Relaxed structures: I41/a ZrGeO4(001) on Pbam Pb3O4(100)

3 cells of ZrGeO4(001) on 2 of Pb3O4(100), with [110] along [001]; the film is strained by −0.1% and −4.3% in the plane and +2.1% along its normal. The learned potential PET-MAD placed the film on the substrate, for up to three pairs of terminations. DFT then relaxed up to 6 Å on each side of the interface, with the rest of the substrate held and the rest of the film rigid, and the same atoms of each slab alone.

The strained slab of I41/a ZrGeO4(001) alone (21 Ge, 84 O and 21 Zr atoms), relaxed in r2SCAN+rVV10:
126
Lattice="-6.878 0 0 -3.439 -9.8833 0 0 0 32" pbc="T T F"
O -3.852 -9.495 6.999
O -7.545 -9.3 7
O -7.291 -6.201 6.999
O -4.106 -6.005 6.999
O -3.852 -2.906 6.999
O -7.544 -2.711 6.999
Ge -7.418 -7.75 7.81
Ge -3.979 -4.456 7.81
Ge -0.54 -1.161 7.81
Zr -3.979 -7.75 8.009
Zr -7.418 -4.456 8.009
Zr -3.979 -1.161 8.009
O -2.043 -0.949 8.75
O -5.916 -7.963 8.75
O -8.921 -7.538 8.75
O -2.476 -4.668 8.75
O -5.482 -4.243 8.75
O -5.915 -1.374 8.75
O -7.591 -9.701 9.78
O -3.806 -9.093 9.78
O -4.152 -6.407 9.781
O -7.245 -5.799 9.78
O -7.591 -3.113 9.781
O -3.806 -2.504 9.78
Ge -9.137 -9.396 10.566
Zr -5.699 -9.396 10.633
Ge -5.699 -6.102 10.566
Zr -2.26 -6.102 10.633
Zr -5.699 -2.807 10.633
Ge -2.26 -2.807 10.566
O -8.812 -7.952 11.504
O -6.024 -7.546 11.504
O -5.373 -4.657 11.504
O -2.585 -4.251 11.504
O -1.934 -1.363 11.504
O -6.024 -0.957 11.504
O -7.095 -9.601 12.434
O -4.302 -9.191 12.432
O -3.656 -6.307 12.434
O -7.741 -5.896 12.432
O -7.095 -3.012 12.434
O -4.302 -2.602 12.432
Zr -7.418 -7.749 13.319
Zr -3.979 -4.454 13.319
Zr -0.54 -1.16 13.319
Ge -3.979 -7.749 13.372
Ge -7.418 -4.455 13.372
Ge -3.979 -1.16 13.372
O -9.339 -8.05 14.211
O -5.498 -7.456 14.212
O -5.9 -4.756 14.211
O -2.059 -4.162 14.212
O -2.461 -1.462 14.211
O -5.498 -0.867 14.212
O -4.18 -9.695 15.127
O -7.219 -9.104 15.125
O -7.619 -6.401 15.127
O -3.78 -5.809 15.125
O -4.18 -3.107 15.127
O -7.219 -2.515 15.125
Zr -9.138 -9.397 16.02
Ge -5.699 -9.397 15.966
Zr -5.699 -6.103 16.02
Ge -2.26 -6.103 15.966
Ge -5.699 -2.808 15.966
Zr -2.26 -2.808 16.02
O -5.377 -7.955 16.906
O -9.46 -7.545 16.906
O -1.938 -4.661 16.906
O -6.021 -4.25 16.906
O -5.377 -1.367 16.906
O -2.582 -0.956 16.906
O -3.656 -9.601 17.819
O -7.741 -9.191 17.817
O -7.095 -6.307 17.819
O -4.302 -5.896 17.817
O -3.656 -3.012 17.819
O -7.741 -2.602 17.817
Zr -3.979 -7.749 18.704
Zr -7.418 -4.454 18.704
Zr -3.979 -1.16 18.704
Ge -7.418 -7.749 18.757
Ge -3.979 -4.455 18.757
Ge -0.54 -1.16 18.757
O -5.9 -8.05 19.596
O -8.937 -7.456 19.597
O -2.461 -4.756 19.596
O -5.498 -4.162 19.597
O -5.9 -1.462 19.596
O -2.059 -0.867 19.597
O -7.609 -9.695 20.521
O -3.79 -9.103 20.52
O -4.17 -6.4 20.521
O -7.229 -5.808 20.52
O -7.609 -3.106 20.521
O -3.79 -2.514 20.52
Ge -9.139 -9.4 21.343
Ge -5.7 -6.106 21.343
Ge -2.261 -2.812 21.343
Zr -5.699 -9.4 21.408
Zr -2.26 -6.106 21.408
Zr -5.699 -2.812 21.408
O -8.803 -7.948 22.256
O -6.04 -7.559 22.253
O -5.364 -4.653 22.256
O -2.601 -4.264 22.253
O -1.925 -1.359 22.256
O -6.04 -0.97 22.253
O -7.154 -9.614 23.263
O -4.25 -9.185 23.263
O -3.715 -6.32 23.263
O -7.689 -5.89 23.263
O -7.154 -3.025 23.263
O -4.25 -2.596 23.263
Zr -7.422 -7.753 24.025
Zr -3.983 -4.459 24.025
Zr -0.544 -1.164 24.025
Ge -3.983 -7.752 24.269
Ge -7.421 -4.458 24.269
Ge -3.983 -1.163 24.269
O -9.251 -7.883 25
O -5.593 -7.624 24.999
O -5.812 -4.588 25
O -2.154 -4.33 24.999
O -2.373 -1.294 25
O -5.593 -1.035 24.999
